Relaxed structures: amorphous SiO2/HfO2 with an oxide layer of 50% La and 50% Tc

Each slab has the added oxide between SiO2 below and HfO2 above. Learned potentials melted, quenched and relaxed it. DFT then relaxed only its middle, for up to 12 steps.

A slab (Hf24La4O116Si24Tc4), relaxed in r2SCAN:
172
Lattice="10.5 0 0 0 10.5 0 0 0 31" pbc="T T F"
O 3.533 9.895 5.216
O 1.272 0.677 5.305
O 3.287 2.171 5.272
O 3.229 7.18 5.565
O 9.991 2.781 5.659
Si 2.821 0.724 5.819
O 2.45 4.68 5.783
O 9.232 0.253 6.008
O 5.011 3.895 5.96
Si 0.002 1.269 6.066
O 7.404 2.807 6.115
Si 3.462 3.5 6.179
Si 3.416 8.642 6.247
Si 2.376 6.126 6.477
Si 8.826 3.444 6.587
O 0.836 6.633 6.639
O 8.62 5.064 6.686
Si 6.089 3.212 6.963
O 1.993 8.897 7.042
O 7.237 9.408 7.134
O 4.726 8.61 7.18
Si 8.752 9.887 7.308
O 3.221 0.674 7.425
O 6.768 6.92 7.379
O 9.786 8.64 7.48
O 0.48 1.343 7.625
Si 0.744 7.982 7.569
O 5.498 1.942 7.785
O 3.233 3.182 7.778
Si 7.53 5.58 7.801
Si 6.188 8.374 7.797
O 6.457 4.384 8.014
O 3.021 6.167 7.992
O 9.069 2.975 8.129
Si 3.953 1.817 8.327
O 8.807 0.345 8.627
Si 9.789 1.639 8.686
O 1.095 7.593 9.101
O 8.252 5.839 9.221
Si 2.538 6.888 9.39
O 6.158 8.34 9.401
O 3.576 8.037 9.822
O 3.753 1.662 9.913
O 10.46 1.792 10.134
Si 4.97 8.515 10.49
O 2.335 5.863 10.609
Si 8.613 5.335 10.71
O 5.025 10.103 10.739
O 10.233 5.276 10.769
O 7.952 3.841 10.951
Si 4.731 1.112 11.095
O 6.042 2.038 11.086
O 1.499 3.595 11.431
Si 0.643 2.274 11.482
Si 1.171 5.184 11.495
Si 6.758 3.254 11.876
O 8.079 6.291 11.892
O 5.196 7.754 11.868
O 1.563 1.171 12.213
O 9.961 2.506 12.53
O 5.78 4.35 12.47
O 4.097 1.083 12.599
O 1.191 5.77 13
O 7.436 2.502 13.203
La 6.306 6.435 13.168
Si 2.704 1.388 13.34
Si 8.911 2.124 13.607
O 8.439 8.213 13.645
O 2.948 3.036 13.707
O 8.938 0.43 13.857
O 5.985 9.78 14.365
O 4.113 5.431 14.461
O 0.355 8.94 14.609
Tc 9.204 9.342 14.598
O 2.314 0.746 14.739
O 9.399 2.7 15.022
La 1.502 6.561 15.032
Tc 3.725 3.891 15.099
O 4.952 2.705 15.302
O 3.85 8.181 15.282
O 6.35 7.519 15.743
Tc 5.225 9.121 15.702
O 2.069 4.142 15.77
O 8.59 9.054 16.187
O 4.362 0.028 16.401
O 0.043 5.652 16.389
Si 9.182 2.114 16.505
O 7.71 1.479 16.722
O 10.058 0.737 16.807
O 4.321 4.422 16.933
La 1.918 0.281 16.983
O 1.607 8.514 17.367
O 6.199 9.353 17.383
O 9.678 3.221 17.543
Hf 0.9 4.244 17.526
Hf 7.114 7.577 17.642
La 5.494 1.836 17.709
O 2.204 6.003 17.7
O 2.174 2.5 17.835
Hf 8.519 10.459 18.152
O 6.944 3.738 18.381
Hf 4.047 5.532 18.523
O 5.701 6.554 18.508
Si 1.653 7.387 18.492
O 8.436 6.005 18.568
O 8.296 8.624 18.798
O 7.138 0.941 19.148
O 0.341 7.272 19.408
O 4.226 1.117 19.495
Tc 7.844 4.665 19.47
O 3.041 7.368 19.458
O 1.26 4.228 19.58
O 4.201 3.917 19.66
O 9.542 0.453 19.789
O 1.693 0.576 19.842
Hf 2.487 2.376 19.873
O 9.152 3.765 20.1
O 6.748 5.097 20.747
Hf 7.826 0.792 21.07
Hf 4.809 0.459 21.337
Hf 10.182 7.643 21.318
O 6.426 9.955 21.308
Hf 0.372 0.467 21.356
O 6.329 2.241 21.35
Hf 0.326 4.383 21.434
O 1.154 2.473 21.475
Hf 5.129 3.883 21.485
Hf 2.871 7.505 21.466
O 1.249 8.892 21.489
O 1.304 6.158 21.658
O 3.787 2.364 21.834
O 3.995 5.759 21.825
O 9.286 5.808 21.779
O 9.212 9.441 21.846
O 3.791 9.291 21.868
O 9.19 1.987 21.961
O 10.418 0.542 23.533
O 5.166 0.552 23.519
O 5.167 4.049 23.52
O 10.42 4.044 23.536
O 10.419 7.546 23.536
O 5.168 7.551 23.516
O 2.639 0.546 23.714
O 7.891 0.555 23.726
O 2.642 4.049 23.718
O 7.893 4.052 23.724
O 2.639 7.549 23.713
O 7.895 7.554 23.725
Hf 3.759 2.299 24
Hf 9.01 2.302 24.02
Hf 3.758 5.801 24
Hf 9.01 5.802 24.02
Hf 3.758 9.299 23.998
Hf 9.009 9.305 24.019
Hf 1.177 0.545 25.113
Hf 6.418 0.554 25.108
Hf 1.179 4.046 25.115
Hf 6.42 4.053 25.107
Hf 1.178 7.547 25.115
Hf 6.42 7.554 25.105
O 2.329 2.295 25.532
O 5.128 2.305 25.476
O 7.57 2.305 25.542
O 10.387 2.296 25.489
O 2.325 5.8 25.532
O 5.127 5.806 25.474
O 7.567 5.804 25.537
O 10.382 5.794 25.493
O 2.326 9.294 25.532
O 5.127 9.303 25.472
O 7.567 9.305 25.538
O 10.383 9.302 25.492

A slab (Hf24La4O116Si24Tc4), relaxed in r2SCAN:
172
Lattice="10.5 0 0 0 10.5 0 0 0 31" pbc="T T F"
O 6.418 1.572 5.313
O 6.151 4.342 5.339
O 4.098 6.416 5.314
O 1.29 6.825 5.358
O 8.534 3.008 5.486
O 9.166 7.465 5.458
O 7.341 9.453 5.62
O 0.769 2.7 5.885
Si 6.956 3.012 5.882
O 10.021 4.987 5.948
Si 5.498 5.743 5.946
O 6.619 6.899 5.89
O 4.811 10.078 5.878
Si 6.309 0.128 6.072
Si 10.364 6.546 6.088
Si 2.75 7.057 6.053
Si 7.791 7.989 6.173
O 2.642 0.963 6.343
Si 9.867 3.431 6.293
O 2.774 8.665 6.284
Si 3.431 10.082 6.707
Si 2.055 2.389 6.841
O 3.116 3.634 6.862
O 2.64 6.227 7.447
O 6.863 2.955 7.516
O 5.06 5.32 7.453
O 6.517 0.387 7.657
O 10.346 6.828 7.699
Si 3.524 4.917 7.806
O 8.091 8.083 7.781
O 9.66 3.035 7.868
O 3.594 10.123 8.313
O 1.585 2.335 8.399
Si 6.589 1.735 8.543
Si 9.029 7.041 8.62
O 8.13 5.674 8.794
Si 0.207 2.849 9.089
O 5.177 2.007 9.293
O 3.412 4.559 9.352
O 7.654 1.415 9.729
O 5.512 9.23 9.762
Si 3.942 9.652 9.816
O 0.194 4.281 9.873
O 5.987 4.607 10.146
O 9.504 7.62 10.076
O 10.344 1.754 10.218
Si 7.286 5.553 10.176
O 6.87 7.073 10.541
O 3.229 8.337 10.497
Si 4.426 4.564 10.601
O 3.713 0.462 10.785
Si 4.717 1.737 10.832
Si 6.338 8.524 10.975
Si 7.445 0.776 11.217
O 8.34 4.889 11.202
Si 9.957 4.681 11.275
O 7.442 9.653 11.329
O 4.146 3.157 11.393
O 4.146 5.899 11.434
O 6.009 1.336 11.743
Si 9.933 7.521 11.67
Si 10.118 1.881 11.819
O 0.11 6.028 11.833
Si 3.844 7.454 11.754
O 0.649 8.529 12.083
O 8.655 1.262 12.163
O 5.246 8.21 12.154
O 10.147 3.44 12.283
O 0.78 1.184 12.639
O 8.776 7.723 12.769
O 2.853 7.345 13.004
Si 1.6 8.285 13.405
O 2.26 9.706 13.811
Hf 1.268 0.724 14.447
O 0.734 7.685 14.621
O 0.257 2.808 14.947
La 9.131 8.415 14.894
O 10.133 0.001 15.11
O 2.933 2.127 15.091
O 9.377 5.266 15.298
O 4.533 4.326 15.885
O 5.204 8.318 15.872
Tc 10.282 4.032 16.025
O 5.454 1.646 16.241
Tc 4.108 2.7 16.235
O 2.136 10.308 16.368
O 7.476 9.675 16.712
O 1.169 4.72 16.759
O 7.613 7.251 16.799
O 9.21 3.324 17.225
Tc 6.213 8.422 17.191
O 0.11 8.779 17.407
O 2.812 8.036 17.689
Tc 1.682 9.354 17.704
O 3.356 2.83 17.762
La 7.639 1.269 17.882
La 3.202 5.642 18
La 7.617 5.255 18.076
O 6.401 3.263 18.277
O 5.567 6.896 18.256
O 5.497 9.669 18.265
O 1.546 0.182 18.869
O 1.704 5.516 19.639
O 9.292 0.993 19.778
O 9.232 5.387 19.827
O 6.718 1.265 19.937
O 4.209 4.907 19.956
O 1.392 8.38 19.959
O 4.237 1.427 20.141
O 6.672 5.056 20.143
Hf 5.55 3.126 20.208
O 4.168 8.417 20.214
O 6.7 8.422 20.152
O 9.43 8.4 20.167
Hf 0.226 6.706 20.446
Hf 0.102 10.065 20.38
Hf 5.531 6.764 20.539
Hf 5.465 10.13 20.484
O 1.798 3.162 21.369
Hf 2.778 4.889 21.516
Hf 8.213 1.463 21.557
O 6.952 3.113 21.622
Hf 8.202 4.886 21.605
Hf 2.774 8.458 21.616
O 1.712 10.366 21.588
Hf 2.909 1.58 21.655
Hf 8.052 8.43 21.674
O 1.657 6.667 21.905
O 6.969 10.223 21.881
O 4.268 3.259 22.037
O 6.97 6.692 21.966
O 9.369 3.183 22.059
O 4.186 6.648 22.054
O 9.498 6.626 22.099
O 4.208 10.155 22.1
O 9.515 10.212 22.09
O 3.067 1.441 23.731
O 8.317 1.441 23.734
O 3.067 4.943 23.731
O 8.317 4.942 23.733
O 3.068 8.441 23.73
O 8.317 8.439 23.733
O 0.344 1.438 23.933
O 5.596 1.44 23.929
O 0.345 4.938 23.931
O 5.596 4.939 23.928
O 0.345 8.438 23.93
O 5.595 8.441 23.927
Hf 4.484 3.191 24.214
Hf 9.733 3.187 24.219
Hf 4.483 6.69 24.213
Hf 9.733 6.688 24.218
Hf 4.484 10.191 24.215
Hf 9.734 10.186 24.218
Hf 1.82 1.438 25.318
Hf 7.069 1.439 25.319
Hf 1.821 4.937 25.318
Hf 7.07 4.939 25.318
Hf 1.821 8.437 25.317
Hf 7.069 8.439 25.317
O 0.675 3.188 25.746
O 3.116 3.19 25.686
O 5.924 3.191 25.742
O 8.365 3.191 25.692
O 0.677 6.688 25.743
O 3.117 6.69 25.689
O 5.925 6.69 25.74
O 8.366 6.69 25.693
O 0.675 10.187 25.743
O 3.117 10.19 25.687
O 5.924 10.191 25.74
O 8.366 10.188 25.691

A slab (Hf24La4O116Si24Tc4), relaxed in r2SCAN:
172
Lattice="10.5 0 0 0 10.5 0 0 0 31" pbc="T T F"
O 5.259 4.156 5.447
O 2.559 4.74 5.377
O 4.433 6.752 5.391
O 10.474 4.151 5.714
Si 4.066 5.213 5.825
O 2.59 8.597 5.824
O 5.955 1.586 5.932
O 5.133 9.379 5.887
O 7.864 3.404 6.125
O 10.284 9.016 6.102
Si 4.122 8.143 6.23
Si 6.244 3.152 6.311
Si 1.242 4.993 6.329
O 0.971 6.608 6.36
O 7.634 10.082 6.388
Si 6.064 0.06 6.545
Si 1.165 8.214 6.531
Si 9.262 3.897 6.789
Si 8.955 9.348 7.027
O 3.843 5.244 7.424
O 9.126 5.378 7.431
O 8.441 7.936 7.601
O 4.256 7.725 7.828
O 5.896 3.523 7.857
O 1.379 4.453 7.88
O 5.434 0.229 8.045
O 9.848 2.943 8.004
O 1.408 8.662 8.064
O 6.817 6.023 8.205
O 9.446 10.3 8.241
Si 8.358 6.497 8.281
Si 3.867 6.323 8.618
Si 6.134 4.733 8.918
Si 0.545 3.571 8.978
O 3.35 9.736 9.141
Si 4.524 0.309 9.349
O 1.493 2.374 9.443
Si 2.334 8.519 9.386
O 2.639 6.874 9.492
O 3.897 1.776 9.572
O 4.836 5.471 9.617
O 8.789 6.636 9.824
Si 9.258 10.188 9.812
O 7.111 4.155 10.051
O 10.062 8.873 10.281
O 0.118 4.263 10.373
O 7.755 10.002 10.449
O 9.787 1.054 10.466
Si 2.604 2.015 10.523
O 5.239 0.017 10.753
Si 9.453 7.536 11.012
O 2.087 8.646 10.993
O 2.126 0.713 11.358
Si 7.463 3.841 11.595
O 7.739 2.247 11.717
O 2.947 3.106 11.672
O 0.101 6.778 11.746
Si 9.17 1.491 11.904
Si 10.329 4.096 12.005
O 8.776 4.615 12.133
O 8.322 8.114 12.078
Si 7.759 9.626 12.056
Si 2.248 9.812 12.131
O 4.634 6.691 12.262
Si 5.028 0.131 12.351
O 10.24 2.514 12.491
O 6.19 4.253 12.48
La 2.129 6.392 12.569
O 8.863 0.135 12.757
O 3.753 9.713 12.759
O 4.767 1.648 12.887
O 6.385 9.889 12.872
O 0.933 4.62 12.999
Si 3.632 2.837 13.157
O 1.202 9.408 13.245
Tc 5.494 5.758 13.408
O 7.011 6.482 13.423
O 4.073 4.329 13.629
O 2.651 2.291 14.331
O 9.653 6.398 14.402
O 2.023 6.824 14.898
O 4.931 6.285 14.971
O 7.262 4.704 15.229
La 0.446 8.715 15.195
Tc 8.623 5.712 15.569
O 2.924 9.741 15.645
O 0.475 0.608 15.971
Hf 1.797 2.233 16.107
O 8.012 7.035 16.495
O 8.416 1.213 16.559
O 9.525 4.757 16.646
O 1.356 4.163 16.683
Hf 2.261 6.032 16.669
O 0.939 7.487 17.185
O 3.805 7.563 17.164
Tc 3.589 9.32 17.152
O 3.839 4.841 17.274
La 5.813 6.008 17.298
O 3.162 1.971 17.395
O 5.089 10.023 17.353
Tc 9.691 0.675 17.483
O 9.807 9.42 17.482
O 0.439 1.927 17.984
O 2.4 9.719 18.343
Hf 0.187 4.199 18.515
Hf 4.022 3.367 18.711
O 9.007 3.265 18.838
O 5.837 4.42 18.897
O 9.678 6.018 18.906
O 5.256 1.856 19.087
O 1.777 6.052 19.065
O 8.975 0.636 19.177
Hf 0.381 7.752 19.16
O 5.718 6.988 19.368
O 1.973 3.451 19.497
O 9.036 8.121 20.068
La 2.059 0.782 20.324
O 0.532 9.506 20.263
O 4.37 9.773 20.295
O 3.937 4.406 20.626
Hf 5.594 0.863 20.682
Hf 8.934 2.894 20.714
O 10.482 4.351 20.742
Hf 5.741 5.329 20.693
Hf 2.028 5.128 20.827
Hf 9.015 6.127 20.818
Hf 5.514 8.288 20.846
O 7.021 9.698 20.798
O 7.674 4.514 20.917
Hf 9.089 10.014 20.875
O 10.45 1.522 21.277
O 7.428 1.692 21.336
O 0.481 6.795 21.25
O 3.891 1.677 21.395
O 4.056 6.904 21.376
O 7.148 6.922 21.414
O 2.08 0.3 22.963
O 5.578 0.301 22.963
O 9.081 0.301 22.964
O 2.078 5.552 22.962
O 5.579 5.552 22.962
O 9.081 5.551 22.961
O 2.079 2.826 23.156
O 5.579 2.827 23.158
O 9.077 2.827 23.155
O 2.078 8.078 23.154
O 5.579 8.078 23.157
O 9.079 8.077 23.155
Hf 0.327 1.712 23.445
Hf 3.829 1.712 23.446
Hf 7.328 1.712 23.447
Hf 0.328 6.962 23.444
Hf 3.828 6.963 23.444
Hf 7.328 6.963 23.445
Hf 2.079 4.298 24.545
Hf 5.579 4.298 24.545
Hf 9.079 4.299 24.545
Hf 2.079 9.548 24.546
Hf 5.58 9.548 24.547
Hf 9.08 9.548 24.547
O 0.33 0.342 24.921
O 3.829 0.342 24.922
O 7.329 0.341 24.921
O 0.328 5.592 24.918
O 3.828 5.592 24.918
O 7.331 5.591 24.918
O 0.328 3.151 24.968
O 3.829 3.151 24.971
O 7.328 3.15 24.974
O 0.329 8.4 24.97
O 3.828 8.4 24.97
O 7.329 8.4 24.972

A slab (Hf24La4O116Si24Tc4), relaxed in r2SCAN:
172
Lattice="10.5 0 0 0 10.5 0 0 0 31" pbc="T T F"
O 8.712 0.802 5.327
O 0.924 1.578 5.442
O 3.571 0.845 5.494
O 3.072 6.178 5.483
O 9.361 3.34 5.569
O 2.744 3.464 5.583
O 6.132 10.405 5.725
O 8.337 8.736 5.768
Si 9.87 1.815 5.906
O 0.664 5.128 5.89
Si 2.43 1.911 6.011
O 8.807 6.131 5.978
O 4.128 8.732 5.953
Si 2.249 4.91 6.131
Si 7.721 10.218 6.07
Si 9.651 4.77 6.313
Si 4.583 10.281 6.252
Si 3.612 7.319 6.539
Si 8.448 7.494 6.809
O 4.711 6.505 7.417
O 9.931 1.533 7.51
O 7.008 7.413 7.503
O 2.352 7.602 7.549
O 2.51 1.845 7.638
O 7.852 10.403 7.683
O 2.392 4.998 7.756
O 4.439 0.126 7.855
O 9.295 4.494 7.885
O 9.434 7.773 8.087
O 7.606 2.42 8.179
O 6.715 4.896 8.267
Si 6.062 6.389 8.277
Si 8.604 1.15 8.364
Si 7.96 3.932 8.638
Si 2.115 6.365 8.588
Si 3.667 1.329 8.656
O 4.771 2.489 9.033
O 0.771 6.653 9.39
Si 9.881 7.435 9.573
O 3.182 6.392 9.803
O 5.998 6.931 9.794
O 8.965 0.775 9.868
O 2.917 0.812 10.034
O 2.827 3.495 10.172
O 8.302 3.85 10.23
O 9.02 6.29 10.323
Si 4.455 3.174 10.481
O 9.787 8.757 10.458
O 4.934 4.69 10.802
O 0.298 4.287 11.035
Si 9.294 4.861 11.008
Si 9.572 10.278 11.027
Si 3.763 5.782 11.165
O 5.765 9.175 11.183
O 0.608 0.238 11.268
Si 5.84 7.605 11.252
Si 2.055 0.885 11.429
Si 1.808 3.821 11.38
O 4.993 2.248 11.666
O 4.51 6.961 11.969
O 1.767 2.37 12.092
O 2.581 5.087 12.094
O 7.079 7.139 12.256
O 8.568 10.383 12.254
La 6.285 0.422 12.389
O 2.888 0.085 12.565
O 8.812 5.057 12.557
Si 7.676 6.016 13.194
O 6.391 4.902 13.439
Si 3.268 0.034 14.129
O 7.19 2.253 14.139
O 10.324 1.996 14.205
O 4.841 0.179 14.353
O 2.028 3.681 14.537
Tc 6.258 3.576 14.622
O 8.173 6.496 14.646
O 2.705 9.052 14.664
O 4.719 3.031 14.992
O 6.854 9.083 14.953
O 2.459 1.083 15.108
O 4.458 5.721 15.05
Tc 0.617 3.079 15.196
O 10.045 4.49 15.332
O 0.725 7.582 15.742
Hf 9.66 6.442 16.007
Si 2.004 8.533 15.99
O 7.008 4.175 16.06
O 8.132 0.465 16.531
Tc 7.384 9.424 16.491
Tc 3.932 5.92 16.622
O 3.148 7.512 16.727
O 0.734 2.465 16.869
O 8.605 8.228 16.893
O 2.865 4.678 17.011
O 1.791 9.642 17.141
La 2.966 1.27 17.206
O 6.046 9.387 17.63
O 9.867 5.675 17.733
O 5.299 5.858 17.671
La 8.055 2.782 17.754
O 6.013 1.975 17.963
La 0.323 9.289 19.104
O 1.671 0.957 19.28
O 1.458 7.255 19.328
O 9.333 0.904 19.364
O 4.33 0.512 19.481
O 9.305 3.784 19.522
O 1.35 4.026 19.545
O 6.694 4.137 19.469
O 4.131 4.047 19.587
O 4.109 7.496 19.57
O 6.594 7.486 19.595
O 9.358 7.483 19.592
Hf 0.121 5.788 19.669
Hf 5.316 9.126 19.737
Hf 5.389 2.453 19.782
Hf 5.468 5.802 19.924
Hf 0.323 2.352 19.979
O 6.963 9.614 20.762
O 7.013 2.134 20.943
Hf 2.883 0.558 21.043
Hf 2.682 7.494 21.02
Hf 8.077 7.598 21.027
O 1.77 9.344 20.978
Hf 8.328 0.537 21.118
Hf 2.744 4.093 21.103
Hf 8.05 4.071 21.096
O 1.617 5.78 21.345
O 1.692 2.275 21.45
O 9.43 5.698 21.438
O 6.915 5.782 21.37
O 4.22 2.247 21.519
O 4.177 5.774 21.524
O 4.268 9.293 21.502
O 9.405 9.324 21.531
O 9.511 2.294 21.602
O 3.049 0.537 23.199
O 8.302 0.531 23.197
O 3.05 4.025 23.19
O 8.305 4.043 23.189
O 3.056 7.514 23.195
O 8.308 7.542 23.188
O 0.328 0.533 23.404
O 5.574 0.535 23.393
O 0.327 4.036 23.391
O 5.579 4.034 23.377
O 0.335 7.537 23.388
O 5.581 7.53 23.379
Hf 4.458 2.285 23.679
Hf 9.716 2.286 23.682
Hf 4.459 5.78 23.673
Hf 9.715 5.788 23.675
Hf 4.466 9.28 23.677
Hf 9.715 9.283 23.686
Hf 1.8 0.532 24.787
Hf 7.046 0.535 24.778
Hf 1.799 4.032 24.778
Hf 7.043 4.038 24.77
Hf 1.798 7.528 24.78
Hf 7.049 7.534 24.77
O 8.335 2.292 25.144
O 3.088 5.771 25.15
O 8.335 5.792 25.14
O 3.091 9.275 25.144
O 0.648 2.286 25.212
O 3.089 2.285 25.155
O 5.896 2.291 25.203
O 0.645 5.786 25.207
O 5.894 5.785 25.199
O 0.65 9.278 25.217
O 5.899 9.281 25.201
O 8.338 9.284 25.153

A slab (Hf24La4O116Si24Tc4), relaxed in r2SCAN:
172
Lattice="10.5 0 0 0 10.5 0 0 0 31" pbc="T T F"
O 4.519 5.859 5.254
O 6.736 7.377 5.393
O 4.384 8.617 5.356
O 4.951 3.143 5.589
O 8.844 5.83 5.732
O 5.227 0.574 5.791
Si 5.155 7.275 5.777
O 8.979 3.137 5.93
O 2.621 10.382 6.043
O 0.638 4.596 6.188
Si 4.517 4.554 6.245
Si 8.043 7.101 6.328
Si 4.161 9.939 6.263
O 8.569 0.456 6.437
Si 9.541 4.578 6.447
O 9.036 8.365 6.39
O 1.422 2.11 6.498
Si 5.426 1.963 6.606
O 3.075 4.313 6.939
Si 8.461 1.982 6.952
Si 1.598 0.597 7.079
Si 1.624 3.633 7.052
O 6.899 2.22 7.171
Si 9.264 9.726 7.227
O 0.322 10.137 7.271
O 5.689 4.797 7.352
O 5.017 7.252 7.404
O 7.51 6.721 7.826
O 4.37 9.854 7.902
O 4.508 1.939 7.96
O 9.303 4.631 8.081
Si 6.006 6.187 8.125
O 9.339 2.092 8.334
O 2.257 0.732 8.557
O 1.1 3.578 8.605
Si 3.866 0.668 8.743
O 8.564 9.489 8.694
Si 10.008 3.449 8.966
O 3.326 5.635 9.546
O 5.859 6.205 9.714
O 9.551 6.89 9.938
O 7.301 1.633 10
Si 8.879 8.449 9.985
O 4.037 0.591 10.34
O 9.578 4.025 10.406
O 2.984 3.078 10.496
O 7.369 8.176 10.52
Tc 3.468 4.655 10.893
Si 9.295 5.583 10.914
Si 6.636 6.819 10.995
O 9.731 9.239 11.084
O 7.766 5.724 11.44
O 5.019 4.596 11.521
Tc 7.359 1.307 11.638
La 2.44 1.122 11.94
O 6.687 10.312 11.999
O 2.338 5.237 12.181
O 10.293 5.564 12.202
O 5.661 7.239 12.224
O 8.949 1.258 12.265
O 0.939 2.977 12.383
O 6.397 2.524 12.552
Si 0.922 4.514 12.741
O 3.921 1.995 13.345
La 9.303 9.392 13.268
Si 6.114 7.691 13.732
O 1.241 9.456 13.693
O 7.683 7.962 13.789
Si 5.363 2.364 13.863
O 0.988 4.847 14.335
O 5.317 9.048 14.267
O 5.616 3.773 14.593
O 6.015 1.14 14.739
O 5.655 6.456 14.697
O 1.29 1.618 14.77
Si 1.226 8.742 15.119
O 9.182 0.949 15.288
O 3.442 4.998 15.314
O 1.89 7.214 15.257
Si 5.098 5.115 15.359
Si 1.937 5.588 15.37
Si 5.7 10.191 15.377
O 10.171 8.654 15.609
Tc 0.085 1.701 15.93
O 6.869 9.585 16.347
O 10.241 3.32 16.358
O 2.04 9.382 16.379
O 4.52 10.238 16.524
O 5.515 4.937 16.917
O 1.484 5.419 16.943
O 4.036 7.214 17.036
O 3.069 2.079 17.075
O 0.525 0.823 17.4
O 8.458 4.846 17.44
Hf 5.346 8.597 17.603
La 8.89 8.936 17.553
Hf 2.801 0.29 17.676
Hf 2.225 7.532 17.743
O 6.973 7.343 17.776
La 3.462 3.991 18.081
Hf 10.3 4.648 18.147
Hf 6.898 5.472 18.376
O 10.265 6.712 18.486
O 1.178 3.264 18.822
O 3.542 8.989 18.76
O 1.063 8.851 18.879
O 4.76 1.202 18.971
O 2.561 6.185 19.207
O 9.011 0.459 19.352
O 9.201 3.218 19.365
O 5.585 4.082 19.371
O 6.054 9.336 19.357
O 2.038 0.723 19.626
Hf 0.173 1.698 19.762
O 8.952 8.323 19.903
O 8.344 5.829 20.097
Si 9.751 6.86 20.075
O 5.645 6.469 20.209
O 0.141 5.304 20.518
Tc 5.066 1.029 20.634
Hf 1.777 9.407 20.58
Hf 5.322 8.299 20.813
O 6.761 0.897 20.925
Hf 8.633 9.934 20.995
Hf 8.971 4.079 21.1
Hf 2.037 6.01 21.067
Hf 5.397 4.703 21.219
O 4.089 10.183 21.18
O 0.112 10.325 21.238
O 4.299 2.443 21.282
O 0.382 7.566 21.257
O 3.45 4.733 21.435
O 3.257 7.797 21.416
O 10.434 2.658 21.525
O 7.092 3.591 21.619
O 7.085 8.553 21.657
O 1.843 6.38 23.125
O 5.336 6.375 23.129
O 8.834 6.377 23.126
O 1.846 1.124 23.15
O 5.338 1.122 23.151
O 8.833 1.121 23.152
O 5.338 3.648 23.346
O 8.839 3.647 23.341
O 1.843 3.65 23.335
O 1.845 8.907 23.323
O 5.347 8.905 23.326
O 8.843 8.905 23.324
Hf 0.091 2.536 23.633
Hf 3.59 2.532 23.637
Hf 7.088 2.534 23.639
Hf 0.093 7.79 23.604
Hf 3.594 7.788 23.605
Hf 7.093 7.787 23.608
Hf 1.842 5.128 24.714
Hf 5.338 5.128 24.721
Hf 8.84 5.128 24.716
Hf 1.846 10.366 24.728
Hf 5.345 10.366 24.73
Hf 8.843 10.366 24.729
O 0.092 1.161 25.103
O 3.592 1.16 25.112
O 7.088 1.162 25.113
O 0.089 6.42 25.075
O 3.588 6.42 25.083
O 7.088 6.42 25.084
O 0.094 9.218 25.142
O 3.596 9.216 25.142
O 7.097 9.217 25.147
O 0.092 3.981 25.15
O 3.587 3.978 25.158
O 7.09 3.981 25.156
